Relaxed point defects in Hf4Zr3N8 (C2/m)

Each is one defect in a periodic cell, named by the atoms that it adds and removes. Nearby atoms may have rearranged, and its site needn't be the most stable one. Unless it was free, the lattice is the bulk crystal's, which may come from another functional.

F in place of one N atom (FHf24N47Zr18), relaxed in LDA:
90
Lattice="-4.4584 8.9388 4.4711 -4.4584 -8.9388 4.4711 8.9475 4.4694 4.4693" pbc="T T T"
N -2.215 -2.192 2.235
F -0.002 0.002 2.208
N -2.215 2.197 2.23
N 2.228 2.249 2.234
Zr 4.48 2.253 2.249
Zr 0.003 2.406 2.227
N 0.012 -2.313 4.438
N -2.302 0.002 4.419
N 0.016 2.317 4.44
N -4.454 -6.807 4.496
Hf -2.216 -6.696 4.481
N -2.145 -4.47 4.499
Hf 0.011 -4.481 4.487
N -4.46 -2.157 4.477
Hf -2.223 -2.237 4.462
Hf -4.468 0.001 4.492
N 2.325 0.001 4.455
Hf 4.495 0.004 4.487
N -4.46 2.16 4.477
Hf -2.222 2.24 4.458
Hf 2.252 2.238 4.46
N 4.485 2.159 4.48
Hf 6.713 2.23 4.477
N -2.143 4.473 4.497
Hf 0.016 4.484 4.492
N 2.176 4.475 4.461
N 6.818 4.472 4.517
N 0.018 6.629 4.474
Hf -2.215 6.699 4.477
N -4.455 6.81 4.496
N 0.013 -4.454 6.634
N -4.471 0.002 6.629
N 4.449 -0.011 6.633
N 0.015 4.456 6.628
N 4.452 8.954 6.626
Hf -2.182 -4.455 6.719
Zr 2.224 -4.465 6.693
N -6.686 -2.201 6.708
Zr -4.453 -2.243 6.71
N -2.216 -2.244 6.706
Zr 0.02 -2.225 6.699
N 2.252 -2.211 6.705
Zr 4.485 -2.207 6.694
Hf -6.663 0.001 6.697
Zr -2.212 0.001 6.7
Hf 2.244 0 6.698
Zr 6.699 -0.004 6.719
N -6.685 2.203 6.712
Zr -4.447 2.246 6.708
N -2.214 2.247 6.706
Zr 0.014 2.23 6.7
N 2.243 2.211 6.706
Zr 4.481 2.204 6.716
Hf -2.187 4.459 6.718
Zr 2.257 4.47 6.71
Hf 6.537 4.471 6.692
Zr -4.449 6.538 6.697
N -2.228 6.691 6.704
Zr 0.017 6.687 6.722
N 2.254 6.727 6.71
Zr 4.488 6.738 6.715
Zr -2.044 8.941 6.696
Hf 2.241 8.941 6.705
Zr 6.7 8.946 6.715
N -4.424 -4.459 6.782
N 0.034 0.004 6.779
N -4.427 4.461 6.781
N 4.485 4.471 6.779
N 0.054 8.939 6.781
Hf -2.21 -2.23 8.943
N 0.02 -2.152 8.94
Hf 2.251 -2.224 8.947
Hf 0.02 -0.001 8.935
N 2.177 0.001 8.919
Hf -2.214 2.232 8.946
N 0.021 2.157 8.94
Hf 2.257 2.228 8.944
N -4.445 2.313 8.942
N -2.283 4.467 8.932
Hf -2.211 6.705 8.934
Hf 2.26 6.712 8.946
N 2.183 8.941 8.923
N -6.778 0.002 8.953
N -2.137 0.002 8.954
N 2.329 4.47 8.964
N 0.028 6.781 8.951
N -2.194 2.219 11.179
Zr 0.035 2.209 11.163
N 0.044 4.471 11.281
Hf 0.035 4.471 13.308
